Relaxed point defects in VLiBeO4 (I-4)

Each is one defect in a periodic cell, named by the atoms that it adds and removes. Nearby atoms may have rearranged, and its site needn't be the most stable one. Unless it was free, the lattice is the bulk crystal's, which may come from another functional.

One O vacancy (Be15Li15O59V15), relaxed in r2SCAN:
104
Lattice="8.9849 4.4924 0 4.4924 -8.9849 0 -20.216 6.7387 -11.4428" pbc="T T T"
V -15.699 2.245 -11.437
V -6.864 2.233 -11.408
V -11.197 2.264 -11.421
Li -13.444 4.493 -11.408
Li -17.961 4.571 -11.373
V -15.645 6.754 -11.432
V -11.21 6.758 -11.413
Li -13.437 9.012 -11.435
O -11.958 1.045 -10.484
O -14.917 3.424 -10.471
O -10.422 3.46 -10.477
O -7.477 5.474 -10.543
O -16.442 5.567 -10.492
O -11.991 5.559 -10.472
O -14.864 7.943 -10.482
O -10.445 7.964 -10.473
O -7.586 1.058 -10.387
Be -11.174 -0.009 -9.52
Be -6.748 0.012 -9.496
Be -15.694 4.497 -9.526
Be -11.21 4.507 -9.513
Be -6.829 4.469 -9.522
O -5.649 5.142 -8.697
O -10.153 -3.711 -8.555
O -12.259 3.716 -8.555
O -7.8 3.686 -8.551
O -3.241 3.671 -8.571
O -7.768 8.206 -8.572
O -7.759 -0.791 -8.5
O -10.159 0.775 -8.529
O -5.666 0.784 -8.543
O -10.166 5.283 -8.538
V -4.465 4.448 -7.665
Li -6.721 -2.245 -7.583
V -8.964 -0.001 -7.581
V -4.467 -0.004 -7.613
V 0.02 -0.002 -7.61
Li -11.222 2.238 -7.618
Li -6.739 2.226 -7.612
Li -2.208 2.232 -7.597
V -8.983 4.488 -7.592
Li -6.717 6.731 -7.649
O -5.242 -1.202 -6.667
O -0.774 -1.209 -6.69
O -3.681 1.186 -6.666
O 0.794 1.187 -6.653
O -5.251 3.279 -6.702
O -8.174 5.684 -6.671
O -3.734 5.682 -6.727
O -8.194 1.203 -6.637
O -9.767 3.298 -6.648
O -0.766 3.296 -6.642
Be -4.463 -2.251 -5.7
Be 0.01 -2.257 -5.724
Be -4.469 2.244 -5.717
Be 0.02 2.244 -5.689
Be -8.976 2.256 -5.679
O 1.066 -1.474 -4.757
O -5.53 1.478 -4.758
O -3.422 3.041 -4.766
O -3.43 -5.934 -4.727
O -1.028 -3.025 -4.743
O -3.419 -1.465 -4.741
O -1.029 1.469 -4.727
O 3.469 1.466 -4.73
O 1.076 3.027 -4.732
O -1.031 5.973 -4.704
V -2.221 -6.72 -3.804
Li 0.024 -4.484 -3.811
V -2.218 -2.235 -3.796
V 2.249 -2.233 -3.778
Li -4.474 0.006 -3.821
Li 0.025 0.014 -3.789
V -2.237 2.26 -3.806
V 2.275 2.255 -3.787
Li 0.017 4.5 -3.783
Li 4.502 0.012 -3.747
O -1.425 -5.53 -2.868
O 5.986 -3.422 -2.856
O -1.446 -1.026 -2.862
O -3.038 1.064 -2.884
O -1.468 3.459 -2.857
O 3.058 3.458 -2.85
O 1.463 -3.428 -2.839
O 2.997 -1.041 -2.808
O 1.498 1.073 -2.828
O 5.994 1.061 -2.847
Be 2.256 -4.478 -1.881
Be 6.766 -4.466 -1.898
Be -2.235 0.038 -1.904
Be 6.787 0.009 -1.895
Be 2.276 0.048 -1.824
O 3.268 -8.132 -0.951
O 3.421 0.833 -0.961
O 5.718 -5.268 -0.946
O 3.315 -3.704 -0.916
O 7.808 -3.704 -0.912
O 5.754 -0.788 -0.927
O 10.2 -0.764 -0.911
O 7.825 0.798 -0.931
O 5.7 3.734 -0.943
O 1.315 -0.584 -0.71
Li 6.929 -6.634 -0.168
Li 11.237 -2.234 -0.016
